Relaxed structures from a DFT study of these cases:
- an O vacancy with added 2 H near the interface of amorphous HfO2 on amorphous SiO2
- an O vacancy near the interface of amorphous HfO2 on amorphous SiO2

They can include metastable forms and reference structures, such as a clean host or a free molecule. Learned potentials proposed many of the starting structures, and made any amorphous part.

A periodic cell (H2Hf40O149Si35, charge +2), relaxed in r2SCAN:
226
Lattice="11 0 0 0 11 0 0 0 24.3671" pbc="T T T"
O 7.03 3.715 0.071
Hf 8.025 7.387 0.08
Si 7.998 2.405 0.171
Hf 3.271 10.759 0.248
O 0.802 8.665 0.478
O 1.185 3.304 0.553
O 7.05 1.276 0.938
Hf 4.335 7.592 0.908
O 9.312 2.849 1.068
Hf 10.611 4.671 1.115
O 6.244 8.035 1.225
Hf 10.789 10.292 1.206
O 1.557 0.278 1.294
O 8.713 5.858 1.426
O 9.044 8.743 1.355
Hf 7.27 10.114 1.459
O 3.96 0.882 1.877
O 3.356 9.256 1.914
O 9.097 0.173 1.958
Hf 2.235 2.149 2.045
O 0.641 5.945 2.28
O 4.213 3.363 2.467
O 3.442 6.7 2.491
Hf 5.678 1.954 2.675
O 0.212 9.149 2.934
O 5.822 10.803 2.911
O 0.252 1.704 2.976
O 7.395 3.029 2.963
Hf 9.273 1.927 3.057
Hf 7.88 4.997 3.104
O 9.817 4.197 3.218
Hf 1.669 7.694 3.191
O 7.567 9.189 3.28
O 1.758 3.663 3.398
Hf 9.351 8.315 3.361
Hf 3.701 10.487 3.503
Hf 3.903 5.015 3.633
O 5.931 5.485 3.595
O 2.57 1.07 3.936
O 8.312 6.691 4.248
O 8.18 0.633 4.329
Hf 0.39 5.074 4.297
O 10.92 7.167 4.408
O 2.713 8.811 4.521
O 5.386 1.709 4.631
O 2.188 6.051 4.636
Hf 6.674 10.151 4.817
Hf 1.125 2.063 4.947
O 9.976 2.359 5.159
O 4.68 10.208 5.216
O 9.277 9.126 5.277
O 3.878 3.914 5.363
O 7.599 4.455 5.422
O 6.148 8.228 5.418
Hf 6.522 6.268 5.533
O 0.271 0.232 5.578
O 4.48 6.331 5.612
O 1.237 3.925 5.82
Hf 9.187 0.406 6.044
O 10.15 5.354 5.987
Hf 4.13 8.397 6.125
Hf 9.814 7.362 6.174
Hf 4.447 2.194 6.315
Hf 9.059 3.659 6.469
O 2.414 1.638 6.614
Hf 2.734 5.184 6.591
O 7.308 10.68 6.687
O 8.024 6.82 7.037
O 8.355 1.883 7.141
Hf 0.878 10.148 7.072
O 0.418 8.112 7.172
O 2.805 9.729 7.304
O 4.888 0.561 7.545
O 3.144 7.03 7.529
O 5.881 2.895 7.609
O 9.865 10.341 7.704
O 5.092 8.736 7.932
O 3.373 3.705 7.971
O 1.162 5.553 8.036
O 0.022 3.007 8.056
Hf 6.778 1 8.217
O 5.755 5.775 8.185
O 8.822 4.272 8.403
Hf 1.841 2.244 8.499
O 0.955 0.375 8.668
Hf 7.771 5.924 8.831
Hf 1.566 7.425 8.802
Hf 3.995 10.35 8.923
Hf 5.073 3.981 9.264
Hf 10.805 4.588 9.269
Hf 4.737 7.317 9.287
O 3.336 1.277 9.525
O 8.437 1.079 9.636
O 9.627 6.401 9.556
O 3.064 8.508 9.648
O 6.079 10.443 9.632
Hf 10.165 10.786 9.662
O 0.226 8.869 9.751
O 3.694 5.75 9.948
O 5.959 2.181 10.063
O 6.992 7.471 10.095
O 6.896 4.593 10.186
O 1.371 3.521 10.305
O 1.014 6.244 10.543
Hf 7.939 2.853 10.62
O 9.803 3.662 10.904
H 6.931 6.973 10.932
O 9.021 9.38 10.997
O 10.829 0.89 11.102
O 3.995 3.621 11.068
Hf 10.444 7.549 11.075
O 5.013 8.228 11.212
Hf 6.812 9.49 11.194
O 3.869 10.529 11.248
Hf 4.148 1.644 11.419
Hf 2.563 5.024 11.507
H 9.097 9.909 11.821
Hf 0.252 2.598 11.922
Si 4.113 9.222 12.158
O 7.497 10.985 12.226
O 2.336 1.837 12.354
O 7.778 2.526 12.507
O 0.431 7.824 12.708
O 5.407 1.472 12.91
O 7.356 8.159 12.929
O 1.036 4.327 12.998
O 3.467 5.925 13.002
Si 6.989 1.246 13.125
O 2.962 8.659 13.097
O 5.401 9.651 13.136
Si 8.623 7.05 13.217
O 0.291 1.868 13.781
Si 1.816 1.375 13.866
O 7.807 5.869 14.028
O 1.906 10.795 13.991
Si 6.258 8.608 14.098
O 9.678 4.132 14.263
Si 0.096 7.587 14.279
Si 4.324 6.048 14.364
O 5.378 7.31 14.352
O 9.496 7.834 14.41
Si 0.26 4.536 14.471
Si 2.337 9.336 14.453
O 7.411 0.969 14.644
O 5.059 4.616 14.561
O 0.458 6.105 14.752
O 2.798 2.088 14.901
Si 8.414 4.785 15.081
O 1.054 8.603 15.077
O 7.054 9.409 15.237
O 3.507 9.378 15.557
O 7.229 3.829 15.664
O 3.504 6.332 15.743
O 0.724 3.818 15.829
Si 7.672 10.857 15.77
Si 5.62 3.913 15.924
O 4.985 2.446 16.208
O 9.229 10.908 16.223
Si 3.444 1.989 16.384
O 9.086 5.506 16.359
O 0.367 1.384 16.864
O 3.191 0.52 16.97
O 6.84 0.241 17.084
Si 0.946 2.902 17.139
Si 3.427 9.946 17.08
O 5.082 4.808 17.179
Si 4.252 6.214 17.193
Si 10.046 0.621 17.446
O 2.553 2.925 17.359
O 5.407 7.326 17.409
O 4.807 9.769 17.817
O 2.379 9.078 17.941
Si 8.953 5.699 17.95
Si 6.215 10.337 18.247
O 9.203 1.765 18.253
O 3.161 6.508 18.348
O 7.648 6.5 18.325
O 0.225 3.423 18.494
O 10.231 6.527 18.465
Si 6.48 7.509 18.613
O 7.091 9.014 18.567
O 10.372 10.502 18.568
O 8.768 4.289 18.699
Si 2.608 7.889 19.035
Si 9.739 3.073 19.062
O 6.014 0.242 19.543
O 1.218 7.584 19.721
Si 10.678 7.206 19.852
O 5.871 7.145 20.07
Si 9.911 10.169 20.089
O 3.612 8.409 20.212
O 9.871 8.563 20.232
O 8.461 10.768 20.477
Si 7.059 0.527 20.717
O 9.709 2.883 20.685
O 7.241 2.117 20.79
O 10.472 6.141 21.067
Si 4.701 7.591 21.092
O 10.986 10.873 21.093
Si 8.386 2.882 21.625
O 3.928 6.317 21.727
O 7.83 4.349 22.006
O 6.356 0.035 22.079
O 5.396 8.546 22.232
O 1.052 7.51 22.539
Si 0.459 0.329 22.556
O 1.008 1.871 22.574
O 5.203 4.236 22.646
Si 10.673 6.591 22.609
O 2.598 4.125 22.778
Si 3.881 5.156 22.869
O 1.761 10.288 22.939
O 8.56 2.075 23.045
Si 6.107 9.772 23.013
Si 6.688 4.644 23.126
O 9.436 7.467 23.117
Si 1.959 2.821 23.501
O 6.758 6.183 23.537
Si 1.626 8.66 23.476
O 10.43 -0.001 23.732
O 10.799 5.366 23.675
O 7.484 9.37 23.787
O 3.204 8.61 23.852
O 3.059 1.814 24.157
O 3.945 5.913 24.297
O 5.236 10.286 24.308

A periodic cell (H2Hf40O149Si35, charge +2), relaxed in r2SCAN:
226
Lattice="11 0 0 0 11 0 0 0 24.3671" pbc="T T T"
O 7.032 3.709 0.081
Hf 8.027 7.379 0.083
Si 7.996 2.396 0.179
Hf 3.279 10.749 0.255
O 0.804 8.66 0.488
O 1.189 3.291 0.564
O 7.045 1.27 0.944
Hf 4.335 7.582 0.908
O 9.309 2.837 1.079
Hf 10.617 4.655 1.12
O 6.243 8.027 1.22
Hf 10.79 10.285 1.224
O 1.565 0.262 1.302
O 8.713 5.85 1.438
O 9.049 8.728 1.357
Hf 7.267 10.102 1.455
O 3.96 0.871 1.892
O 3.366 9.247 1.915
O 9.084 0.156 1.957
Hf 2.227 2.127 2.059
O 0.639 5.926 2.288
O 4.206 3.353 2.488
O 3.447 6.685 2.494
Hf 5.672 1.942 2.696
O 0.207 9.128 2.945
O 5.823 10.786 2.917
O 0.236 1.646 2.987
O 7.39 3.017 2.984
Hf 9.264 1.906 3.062
Hf 7.891 4.984 3.11
O 9.816 4.175 3.226
Hf 1.667 7.673 3.202
O 7.56 9.149 3.266
O 1.712 3.62 3.407
Hf 9.349 8.285 3.363
Hf 3.699 10.467 3.513
Hf 3.927 5.016 3.645
O 5.946 5.457 3.62
O 2.567 1.049 3.958
O 8.172 0.606 4.325
Hf 0.384 5.048 4.31
O 8.315 6.659 4.266
O 10.917 7.146 4.417
O 2.722 8.785 4.521
O 5.367 1.693 4.646
O 2.185 6.028 4.631
Hf 6.676 10.101 4.804
Hf 1.114 2.037 4.96
O 9.974 2.336 5.17
O 4.685 10.175 5.219
O 9.256 9.11 5.277
O 3.866 3.891 5.364
O 6.149 8.188 5.425
O 7.609 4.425 5.495
O 0.271 0.203 5.625
Hf 6.529 6.227 5.571
O 4.476 6.302 5.601
O 1.235 3.905 5.827
Hf 9.189 0.374 6.032
O 10.151 5.338 6.014
Hf 4.133 8.37 6.136
Hf 9.82 7.351 6.187
Hf 4.417 2.173 6.327
Hf 9.09 3.624 6.519
O 2.386 1.618 6.649
Hf 2.74 5.178 6.58
O 7.301 10.636 6.67
O 8.339 1.851 7.122
O 8.034 6.801 7.052
O 0.404 8.123 7.179
Hf 0.86 10.162 7.165
O 2.774 9.673 7.374
O 4.847 0.517 7.521
O 3.162 7.012 7.522
O 5.846 2.848 7.642
O 9.83 10.359 7.74
O 5.104 8.71 7.929
O 3.349 3.714 7.98
O 1.153 5.595 7.996
O 0.029 3.053 8.061
Hf 6.749 0.928 8.157
O 5.769 5.745 8.157
Hf 1.823 2.234 8.529
O 8.847 4.204 8.496
O 0.917 0.414 8.741
Hf 7.772 5.876 8.828
Hf 1.622 7.477 8.798
Hf 4.016 10.338 8.967
Hf 10.873 4.678 9.229
Hf 5.045 3.98 9.265
Hf 4.805 7.331 9.327
O 3.348 1.285 9.526
O 9.641 6.425 9.511
O 8.333 1.033 9.581
O 6.079 10.428 9.588
O 3.136 8.49 9.695
O 0.35 8.944 9.716
Hf 10.071 10.774 9.696
O 3.741 5.758 9.95
O 5.933 2.174 10.137
O 6.954 7.338 10.101
O 6.885 4.541 10.177
O 1.307 3.562 10.334
O 1.028 6.287 10.485
Hf 7.872 2.769 10.578
O 8.981 9.262 10.66
O 10.531 1.178 10.997
H 6.87 6.909 10.971
Hf 10.374 7.681 10.977
O 3.937 3.625 11.051
O 9.732 3.939 11.134
Hf 7.026 9.503 11.101
O 5.12 8.312 11.227
O 3.888 10.566 11.268
Hf 4.166 1.655 11.431
Hf 2.558 5.079 11.488
H 9.462 4.615 11.785
Hf 0.286 2.615 12.015
O 7.401 0.042 12.165
Si 4.193 9.267 12.181
O 2.299 1.851 12.329
O 7.77 2.546 12.487
O 0.393 7.802 12.624
O 7.344 8.212 12.91
O 5.383 1.558 12.964
O 1.032 4.366 13.027
O 3.489 5.929 12.988
O 2.987 8.643 13.037
Si 6.963 1.274 13.126
Si 8.594 7.082 13.191
O 5.335 9.708 13.287
O 0.324 1.794 13.81
Si 1.876 1.38 13.874
O 7.802 5.891 14.022
O 2.105 10.824 13.98
Si 6.252 8.637 14.109
O 9.696 4.184 14.231
Si 0.09 7.63 14.206
Si 4.349 6.053 14.349
O 5.416 7.298 14.35
O 9.492 7.851 14.363
Si 2.397 9.318 14.407
Si 0.275 4.609 14.501
O 5.073 4.614 14.549
O 7.435 0.954 14.621
O 0.475 6.175 14.761
O 2.818 2.185 14.874
O 1.034 8.683 14.967
Si 8.417 4.812 15.074
O 7.092 9.391 15.256
O 3.509 9.28 15.569
O 7.243 3.844 15.656
O 3.507 6.325 15.718
O 0.716 3.854 15.843
Si 7.69 10.851 15.761
Si 5.63 3.925 15.918
O 4.995 2.459 16.22
O 9.243 10.921 16.227
Si 3.45 2.004 16.361
O 9.117 5.504 16.351
O 3.164 0.505 16.848
O 0.364 1.408 16.865
O 6.853 0.25 17.069
Si 0.947 2.921 17.146
Si 3.418 9.937 17.052
O 5.095 4.834 17.166
Si 4.239 6.225 17.176
O 2.555 2.915 17.359
O 5.364 7.363 17.418
Si 10.047 0.64 17.451
O 4.79 9.829 17.816
Si 8.95 5.717 17.94
O 2.375 9.091 17.945
O 7.626 6.518 18.248
Si 6.212 10.362 18.236
O 9.203 1.788 18.253
O 3.13 6.503 18.321
O 0.226 3.444 18.5
O 10.215 6.553 18.47
Si 6.466 7.521 18.598
O 7.069 9.027 18.567
O 10.378 10.526 18.577
O 8.767 4.315 18.705
Si 2.604 7.889 19.023
Si 9.737 3.095 19.066
O 6.026 0.272 19.53
O 1.218 7.594 19.723
Si 10.678 7.218 19.858
O 5.889 7.13 20.063
Si 9.915 10.182 20.095
O 3.627 8.389 20.194
O 9.871 8.576 20.238
O 8.464 10.78 20.478
Si 7.06 0.536 20.717
O 9.708 2.896 20.688
O 7.24 2.125 20.807
O 10.475 6.145 21.067
Si 4.712 7.574 21.082
O 10.986 10.877 21.106
Si 8.39 2.885 21.635
O 3.938 6.302 21.72
O 7.838 4.352 22.021
O 6.353 0.023 22.069
O 5.398 8.534 22.225
O 1.055 7.502 22.549
Si 0.461 0.324 22.571
O 1.01 1.865 22.587
Si 10.676 6.582 22.614
O 5.207 4.224 22.653
O 2.602 4.114 22.783
Si 3.885 5.146 22.867
O 1.762 10.282 22.948
Si 6.109 9.761 23.006
O 8.565 2.074 23.053
Si 6.689 4.638 23.137
O 9.437 7.455 23.12
Si 1.965 2.812 23.511
O 6.753 6.176 23.548
Si 1.626 8.654 23.485
O 10.801 5.355 23.68
O 10.435 10.993 23.749
O 7.486 9.36 23.782
O 3.207 8.603 23.855
O 3.065 1.803 24.165
O 3.942 5.906 24.293
O 5.242 10.279 24.303

A periodic cell (H2Hf40O149Si35, charge +4), relaxed in HSE06:
226
Lattice="11 0 0 0 11 0 0 0 24.3671" pbc="T T T"
Si 8.002 2.417 0.199
O 7.101 3.803 0.197
Hf 3.281 10.76 0.25
O 0.778 8.692 0.386
O 1.222 3.293 0.55
Hf 4.367 7.614 0.904
O 7.044 1.313 0.972
O 9.329 2.875 1.061
Hf 10.711 4.705 1.061
O 8.85 5.89 1.193
O 6.29 8.032 1.193
Hf 10.811 10.281 1.186
O 1.593 0.258 1.336
O 9.06 8.742 1.33
Hf 7.303 10.101 1.454
O 9.122 0.191 1.935
O 3.991 0.868 1.887
O 3.373 9.233 1.937
Hf 2.271 2.148 2.049
O 0.669 5.965 2.305
O 4.222 3.344 2.47
O 3.51 6.687 2.518
Hf 5.702 1.944 2.662
Hf 7.878 4.974 2.687
O 0.236 9.076 2.888
O 5.874 10.799 2.908
O 0.289 1.738 2.991
Hf 9.304 1.937 3.048
O 7.439 3.023 3.018
O 9.781 4.264 3.149
Hf 1.734 7.677 3.222
Hf 9.401 8.245 3.341
O 7.63 9.16 3.266
O 1.785 3.685 3.417
Hf 3.725 10.481 3.505
O 6.01 5.305 3.613
Hf 3.911 4.989 3.655
O 2.627 1.097 3.966
O 8.263 6.506 4.013
O 8.25 0.616 4.317
Hf 0.347 5.098 4.304
O 10.931 7.166 4.458
O 2.748 8.814 4.543
O 5.427 1.716 4.622
O 2.19 6.046 4.652
Hf 6.736 10.123 4.784
Hf 1.157 2.103 4.926
O 10.006 2.416 5.156
O 9.349 9.097 5.237
O 4.746 10.178 5.177
O 3.846 3.908 5.402
Hf 6.649 6.275 5.369
O 6.193 8.211 5.383
O 0.332 0.262 5.59
O 4.556 6.315 5.572
O 1.192 3.966 5.844
Hf 9.268 0.38 6.007
O 10.108 5.425 6.041
Hf 4.199 8.379 6.115
Hf 4.454 2.164 6.263
Hf 9.953 7.474 6.308
O 7.558 4.756 6.534
O 2.423 1.667 6.642
Hf 2.737 5.224 6.602
Hf 9.326 3.621 6.699
O 7.399 10.648 6.651
O 8.107 7.159 7.048
O 8.416 1.873 7.094
Hf 1.008 10.206 7.098
O 0.564 8.181 7.303
O 2.928 9.804 7.252
O 4.965 0.536 7.449
O 3.179 7.054 7.543
O 5.874 2.811 7.617
O 9.962 10.349 7.703
O 5.149 8.715 7.937
O 3.349 3.779 8.011
Hf 6.85 0.946 8.117
O 0.019 3.097 8.06
O 1.163 5.595 8.142
O 5.569 5.711 8.327
Hf 7.664 5.767 8.448
Hf 1.874 2.288 8.504
O 1.025 0.405 8.715
O 8.874 4.09 8.687
Hf 4.079 10.415 8.873
Hf 1.727 7.4 8.996
Hf 5.107 3.858 9.199
Hf 4.77 7.36 9.305
Hf 10.834 4.662 9.385
O 9.51 6.395 9.425
O 3.456 1.416 9.479
O 6.191 10.455 9.501
O 8.493 1.111 9.577
O 3.162 8.701 9.645
Hf 10.154 10.761 9.676
O 0.363 8.83 9.891
O 6.956 7.312 9.953
O 6.042 2.184 10.148
O 6.899 4.574 10.115
O 3.284 6.172 10.072
O 1.388 3.563 10.325
Hf 8.054 2.942 10.417
O 8.948 9.241 10.582
O 0.785 6.266 10.72
H 6.872 6.696 10.697
Hf 10.18 7.599 10.804
O 4.013 3.775 10.996
Hf 7 9.475 10.966
O 10.824 0.892 11.097
O 9.839 3.699 11.064
O 5.175 8.356 11.215
O 4.056 10.681 11.211
Hf 4.238 1.762 11.406
Hf 2.536 5.088 11.57
Hf 0.331 2.567 11.893
Si 4.194 9.338 12.085
O 7.342 10.965 12.15
O 2.403 1.93 12.339
O 7.929 2.469 12.525
O 2.88 8.722 12.767
O 5.462 1.656 12.946
O 9.851 7.221 12.868
O 0.987 4.335 13.039
Si 6.97 1.185 13.117
O 3.454 5.92 13.1
O 7.36 8.198 13.08
H 8.52 2.922 13.16
O 5.201 9.707 13.343
Si 1.882 1.444 13.845
O 0.345 1.901 13.777
Si 8.451 7.27 13.838
O 2.002 10.866 13.887
Si 2.236 9.328 14.141
O 7.835 5.853 14.204
Si 6.123 8.686 14.171
O 9.591 4.015 14.309
O 0.791 8.624 14.258
O 5.369 7.307 14.435
Si 10.763 7.458 14.393
Si 0.211 4.436 14.496
Si 4.317 6.029 14.455
O 7.466 0.94 14.607
O 5.087 4.614 14.642
O 0.338 6.053 14.766
O 2.821 2.178 14.888
O 9.34 7.872 15.063
Si 8.407 4.693 15.239
O 7.02 9.438 15.273
O 3.145 9.142 15.438
O 7.196 3.77 15.757
O 3.475 6.261 15.819
Si 7.714 10.864 15.783
O 0.696 3.805 15.876
Si 5.575 3.865 16.009
O 9.278 10.917 16.186
O 4.954 2.39 16.263
Si 3.404 1.939 16.383
O 9.18 5.347 16.462
O 3.065 0.422 16.769
O 0.346 1.383 16.893
Si 3.373 9.857 16.892
O 6.97 0.279 17.129
Si 0.923 2.882 17.197
O 5.039 4.746 17.263
Si 4.166 6.124 17.294
O 4.9 9.822 17.299
O 2.53 2.845 17.396
Si 10.012 0.646 17.459
O 5.256 7.28 17.564
O 2.51 9.025 17.946
Si 8.959 5.709 18.026
Si 6.156 10.323 18.131
O 9.169 1.829 18.207
O 7.606 6.511 18.15
O 3.032 6.396 18.408
O 0.202 3.419 18.541
O 10.202 6.61 18.474
O 6.968 8.992 18.546
Si 6.448 7.467 18.639
O 10.299 10.536 18.59
O 8.775 4.352 18.854
Si 9.71 3.075 19.107
Si 2.635 7.849 19.06
O 5.864 0.183 19.449
O 1.201 7.734 19.709
Si 10.685 7.278 19.856
O 5.994 7.078 20.142
Si 9.825 10.197 20.105
O 3.711 8.314 20.189
O 9.823 8.592 20.253
O 8.34 10.754 20.418
Si 6.916 0.486 20.633
O 9.626 2.786 20.709
O 7.13 2.072 20.765
O 10.553 6.16 21.027
Si 4.777 7.515 21.117
O 10.883 10.908 21.116
Si 8.283 2.807 21.619
O 4 6.239 21.723
O 7.791 4.287 22.031
O 6.215 10.979 21.99
O 5.411 8.476 22.284
Si 0.461 0.355 22.541
O 1.041 1.885 22.545
O 1.155 7.521 22.48
Si 10.789 6.598 22.564
O 2.635 4.109 22.792
O 5.227 4.19 22.784
Si 3.911 5.132 22.907
O 1.769 10.313 22.891
O 9.543 7.477 23.047
Si 6.085 9.763 23
O 8.436 2.033 23.058
Si 6.712 4.651 23.182
Si 1.653 8.694 23.425
Si 1.987 2.808 23.492
O 6.804 6.198 23.522
O 10.947 5.388 23.631
O 7.503 9.425 23.736
O 10.47 0.07 23.755
O 3.214 8.657 23.867
O 3.069 1.797 24.171
O 3.947 5.944 24.303
Hf 8.096 7.465 24.311
O 5.254 10.275 24.318

A periodic cell (H2Hf40O149Si35, charge +4), relaxed in HSE06:
226
Lattice="11 0 0 0 11 0 0 0 24.3671" pbc="T T T"
Si 8.015 2.358 0.189
O 7.085 3.721 0.19
Hf 3.248 10.715 0.239
O 0.754 8.642 0.386
O 1.204 3.262 0.545
O 7.051 1.234 0.932
Hf 4.357 7.589 0.88
O 9.345 2.815 1.043
Hf 10.687 4.68 1.057
O 8.818 5.8 1.171
O 6.281 8.021 1.207
Hf 10.79 10.234 1.185
O 1.559 0.228 1.334
O 9.045 8.69 1.35
Hf 7.305 10.054 1.464
O 3.97 0.818 1.863
O 3.348 9.197 1.931
O 9.131 0.163 1.962
Hf 2.261 2.115 2.033
O 0.633 5.96 2.305
O 4.218 3.291 2.379
O 3.476 6.659 2.468
Hf 5.71 1.898 2.568
Hf 7.864 4.935 2.711
O 7.436 2.967 2.948
O 0.241 9.061 2.904
O 5.87 10.763 2.885
O 0.307 1.751 3.021
Hf 9.314 1.921 3.064
O 9.791 4.223 3.147
Hf 1.751 7.672 3.209
O 7.657 9.199 3.308
O 1.84 3.701 3.372
O 5.946 5.368 3.45
Hf 9.402 8.251 3.387
Hf 3.867 4.919 3.542
Hf 3.73 10.461 3.5
O 8.27 6.544 3.93
O 2.65 1.097 3.969
Hf 0.355 5.077 4.29
O 8.297 0.616 4.365
O 5.488 1.679 4.537
O 10.944 7.144 4.5
O 2.781 8.799 4.537
O 2.207 6.041 4.607
Hf 6.747 10.171 4.814
Hf 1.159 2.1 4.938
O 9.995 2.44 5.189
Hf 6.61 6.267 5.248
O 4.745 10.227 5.192
O 3.908 3.921 5.34
O 9.345 9.025 5.329
O 6.221 8.258 5.4
O 0.344 0.277 5.622
O 4.58 6.332 5.602
O 7.453 4.48 5.713
O 1.266 3.962 5.811
O 10.15 5.364 6.04
Hf 9.284 0.453 6.087
Hf 4.499 2.142 6.145
Hf 4.244 8.41 6.139
Hf 9.974 7.403 6.327
Hf 9.018 3.728 6.534
Hf 2.784 5.274 6.519
O 2.479 1.679 6.61
O 7.422 10.705 6.689
O 8.069 6.842 6.996
Hf 1.026 10.199 7.114
O 8.452 1.91 7.206
O 0.563 8.191 7.306
O 2.95 9.815 7.266
O 4.988 0.587 7.454
O 5.864 2.869 7.509
O 3.219 7.084 7.504
O 10.028 10.43 7.774
O 3.354 3.84 7.967
O 5.174 8.769 7.96
O 0.083 3.054 8.142
O 1.219 5.643 8.085
Hf 6.855 1.026 8.167
Hf 1.924 2.305 8.451
O 8.781 4.284 8.564
O 5.708 5.657 8.57
O 1.185 0.399 8.755
Hf 7.726 6.087 8.804
Hf 4.101 10.473 8.879
Hf 1.826 7.435 8.967
Hf 5.017 3.826 9.095
Hf 10.866 4.688 9.236
O 9.671 6.56 9.39
Hf 4.897 7.464 9.414
O 3.605 1.602 9.502
O 6.182 10.555 9.537
O 8.579 1.06 9.666
O 3.247 8.743 9.67
Hf 10.275 10.792 9.74
O 6.995 7.613 9.871
O 0.5 8.905 9.902
O 6.227 2.371 10.001
O 3.38 6.223 10.027
O 1.52 3.636 10.277
Hf 8.18 2.84 10.566
O 7.29 4.798 10.612
O 0.906 6.325 10.702
O 9.095 9.3 10.654
Hf 10.336 7.675 10.843
O 9.98 3.76 10.942
Hf 7.086 9.472 10.904
O 4.109 3.852 11.044
O 10.936 0.946 11.182
O 4.077 10.792 11.238
O 5.198 8.469 11.312
H 6.856 5.102 11.413
Hf 4.233 1.839 11.487
Hf 2.612 5.206 11.542
Hf 0.472 2.689 11.748
Si 4.228 9.478 12.16
O 7.346 10.894 12.217
O 2.422 1.844 12.454
O 8.129 2.398 12.501
O 9.863 7.179 12.845
O 2.826 8.994 12.781
O 5.603 1.76 12.866
O 1.119 4.378 12.949
Si 7.111 1.227 13.079
O 3.49 6.089 13.079
O 7.376 8.206 13.094
O 5.179 9.779 13.466
H 9.091 3.178 13.702
Si 8.468 7.26 13.809
Si 1.766 1.431 13.925
O 0.379 2.324 13.863
O 1.4 10.877 13.954
O 7.861 5.812 14.141
Si 6.168 8.743 14.189
Si 2.073 9.427 14.156
O 9.492 3.835 14.342
O 0.894 8.341 14.293
Si 0.316 4.128 14.417
Si 10.776 7.255 14.386
Si 4.312 6.135 14.464
O 5.417 7.361 14.502
O 7.486 0.992 14.62
O 5.002 4.666 14.635
O 0.172 5.778 14.678
O 2.783 1.926 15.015
O 9.38 7.767 15.06
Si 8.32 4.698 15.251
O 7.117 9.462 15.269
O 3.031 9.443 15.424
O 7.106 3.8 15.754
O 3.442 6.364 15.814
Si 7.765 10.902 15.769
O 0.689 3.777 15.934
Si 5.489 3.896 15.992
O 9.337 10.963 16.157
O 4.92 2.409 16.261
O 9.156 5.284 16.45
Si 3.403 1.917 16.521
Si 3.394 9.904 16.943
O 0.401 1.372 16.959
O 7.037 0.27 17.141
O 3.132 0.473 17.136
O 4.954 4.764 17.247
O 4.965 9.799 17.156
Si 0.935 2.888 17.268
Si 4.099 6.147 17.299
O 2.542 2.919 17.444
Si 10.037 0.641 17.473
O 5.19 7.282 17.62
O 2.576 8.979 17.945
Si 8.923 5.684 18.014
O 7.55 6.461 18.094
Si 6.176 10.29 18.078
O 9.186 1.829 18.198
O 2.96 6.36 18.416
O 10.154 6.602 18.458
O 6.967 8.954 18.522
O 0.197 3.424 18.597
Si 6.428 7.439 18.641
O 10.283 10.508 18.587
O 8.752 4.337 18.857
Si 9.694 3.066 19.125
Si 2.613 7.821 19.078
O 5.833 0.13 19.403
O 1.154 7.757 19.68
Si 10.649 7.264 19.844
Si 9.792 10.17 20.099
O 6.004 7.059 20.153
O 3.687 8.254 20.217
O 9.774 8.565 20.247
O 8.307 10.73 20.386
Si 6.871 0.437 20.605
O 9.584 2.756 20.712
O 7.081 2.023 20.76
O 10.53 6.137 21.006
Si 4.771 7.458 21.129
O 10.843 10.877 21.115
Si 8.235 2.76 21.615
O 4.002 6.164 21.702
O 7.744 4.238 22.028
O 6.178 10.898 21.951
O 5.393 8.401 22.314
Si 0.421 0.318 22.544
O 1 1.847 22.546
O 1.114 7.493 22.462
Si 10.754 6.559 22.554
O 2.607 4.066 22.78
O 5.196 4.127 22.81
Si 3.887 5.08 22.906
O 1.729 10.274 22.888
O 8.424 1.978 23.04
O 9.5 7.423 23.043
Si 6.067 9.71 22.998
Si 6.683 4.591 23.201
Si 1.618 8.654 23.419
Si 1.955 2.769 23.486
O 10.93 5.351 23.617
O 6.771 6.138 23.556
O 7.485 9.38 23.736
O 10.431 0.022 23.755
O 3.18 8.618 23.854
O 3.036 1.753 24.157
O 3.918 5.916 24.286
Hf 8.071 7.41 24.332
O 5.214 10.23 24.295
